Relaxed crystal structures

La2Si3O9 (P63/m), relaxed in HSE06:
{"group": "P6_3/m", "cell": {"a": 6.829, "c": 10.245}, "sites": [["La", "4f", "1/3", "2/3", 0.0093], ["Si", "6h", 0.2607, 0.0149, 0.25], ["O", "6h", 0.0127, 0.7848, 0.25], ["O", "12i", 0.0159, 0.6229, 0.6189]]}

Y4Ga2O9 (P21/c), relaxed in HSE06:
{"group": "P2_1/c", "cell": {"a": 7.368, "b": 10.573, "c": 11.325, "beta": 108.02}, "sites": [["Y", "4e", 0.0201, 0.1026, 0.3003], ["Y", "4e", 0.1615, 0.6198, 0.5833], ["Y", "4e", 0.3421, 0.1261, 0.9392], ["Y", "4e", 0.4796, 0.6154, 0.2199], ["Ga", "4e", 0.21, 0.1723, 0.6249], ["Ga", "4e", 0.3434, 0.6691, 0.8919], ["O", "4e", 0.0681, 0.2339, 0.4751], ["O", "4e", 0.0778, 0.5079, 0.3944], ["O", "4e", 0.2079, 0.7449, 0.2512], ["O", "4e", 0.2126, 0.0052, 0.6552], ["O", "4e", 0.233, 0.2441, 0.2718], ["O", "4e", 0.3045, 0.5057, 0.8415], ["O", "4e", 0.3673, 0.7336, 0.0454], ["O", "4e", 0.4316, 0.2548, 0.1124], ["O", "4e", 0.4347, 0.5072, 0.6077]]}

La2Zr2O7 (Fd-3m), relaxed in HSE06:
{"group": "Fd-3m", "origin": 2, "cell": {"a": 10.783}, "sites": [["La", "16c", 0, 0, 0], ["Zr", "16d", 0.5, 0.5, 0.5], ["O", "8a", 0.125, 0.125, 0.125], ["O", "48f", 0.4185, 0.125, 0.125]]}

YInO3 (Ibca), relaxed in HSE06:
{"group": "Ibca", "cell": {"a": 10.363, "b": 10.374, "c": 10.394}, "sites": [["In", "8a", 0, 0, 0], ["In", "8c", 0.2846, 0, 0.25], ["Y", "8d", 0.25, 0.2849, 0], ["Y", "8e", 0, 0.25, 0.2814], ["O", "16f", 0.093, 0.1359, 0.6268], ["O", "16f", 0.6333, 0.0943, 0.1431], ["O", "16f", 0.1405, 0.6273, 0.0989]]}

Y3ScO6 (Ia-3), relaxed in HSE06:
{"group": "Ia-3", "cell": {"a": 10.402}, "sites": [["Sc", "8a", 0, 0, 0], ["Y", "24d", 0.2858, 0, 0.25], ["O", "48e", 0.0923, 0.1355, 0.6279]]}
